Relaxed crystal structures

La2SiO4Se (Pbcm), relaxed in r2SCAN:
{"group": "Pbcm", "cell": {"a": 6.303, "b": 7.346, "c": 11.221}, "sites": [["La", "4c", 0.1067, 0.25, 0], ["La", "4d", 0.3754, 0.5381, 0.25], ["Si", "4c", 0.6114, 0.25, 0], ["O", "8e", 0.2341, 0.5789, 0.0325], ["O", "8e", 0.4529, 0.2313, 0.6154], ["Se", "4d", 0.0803, 0.8989, 0.25]]}

La3Si2O7Cl3 (P21), relaxed in r2SCAN:
{"group": "P2_1", "cell": {"a": 5.382, "b": 12.168, "c": 7.929, "beta": 108.82}, "sites": [["La", "2a", 0.0229, 0, 0.4213], ["La", "2a", 0.2878, 0.9745, 0.9707], ["La", "2a", 0.4359, 0.2535, 0.2999], ["Si", "2a", 0.217, 0.6611, 0.9347], ["Si", "2a", 0.3903, 0.5494, 0.3156], ["O", "2a", 0.0884, 0.1226, 0.129], ["O", "2a", 0.1008, 0.5075, 0.3072], ["O", "2a", 0.2698, 0.7876, 0.9021], ["O", "2a", 0.359, 0.5935, 0.811], ["O", "2a", 0.377, 0.6219, 0.1381], ["O", "2a", 0.4125, 0.9487, 0.6966], ["O", "2a", 0.4474, 0.1112, 0.5031], ["Cl", "2a", 0.0122, 0.75, 0.4937], ["Cl", "2a", 0.1593, 0.3743, 0.9405], ["Cl", "2a", 0.4583, 0.8803, 0.3362]]}

LaSi2P6 (Cmc21), relaxed in r2SCAN:
{"group": "Cmc2_1", "cell": {"a": 10.183, "b": 28.373, "c": 10.474}, "sites": [["La", "4a", 0, 0.0413, 0], ["La", "4a", 0, 0.234, 0.4611], ["La", "4a", 0, 0.31, 0.9804], ["La", "4a", 0, 0.4187, 0.575], ["Si", "8b", 0.1608, 0.0807, 0.3981], ["Si", "8b", 0.1707, 0.4336, 0.2164], ["Si", "8b", 0.1712, 0.1785, 0.1899], ["Si", "8b", 0.1772, 0.1649, 0.8569], ["P", "4a", 0, 0.0429, 0.2981], ["P", "4a", 0, 0.0774, 0.7182], ["P", "4a", 0, 0.1554, 0.7239], ["P", "4a", 0, 0.2267, 0.1732], ["P", "4a", 0, 0.3173, 0.6979], ["P", "4a", 0, 0.3455, 0.3666], ["P", "4a", 0, 0.4257, 0.9362], ["P", "4a", 0, 0.4683, 0.113], ["P", "8b", 0.1537, 0.0478, 0.5964], ["P", "8b", 0.1553, 0.3547, 0.223], ["P", "8b", 0.1604, 0.458, 0.8238], ["P", "8b", 0.1653, 0.2669, 0.6898], ["P", "8b", 0.1995, 0.4707, 0.4014], ["P", "8b", 0.2035, 0.156, 0.3953], ["P", "8b", 0.2053, 0.1233, 0.0386], ["P", "8b", 0.2063, 0.2415, 0.8851]]}

LaHSiO3 (P-62c), relaxed in r2SCAN:
{"group": "P-62c", "cell": {"a": 6.978, "c": 10.979}, "sites": [["La", "6g", 0.3517, 0, 0], ["Si", "6h", 0.04, 0.7684, 0.25], ["O", "6h", 0.2365, 0.0356, 0.25], ["O", "12i", 0.0648, 0.6721, 0.1233], ["H", "2a", 0, 0, 0], ["H", "4f", "1/3", "2/3", 0.5568]]}
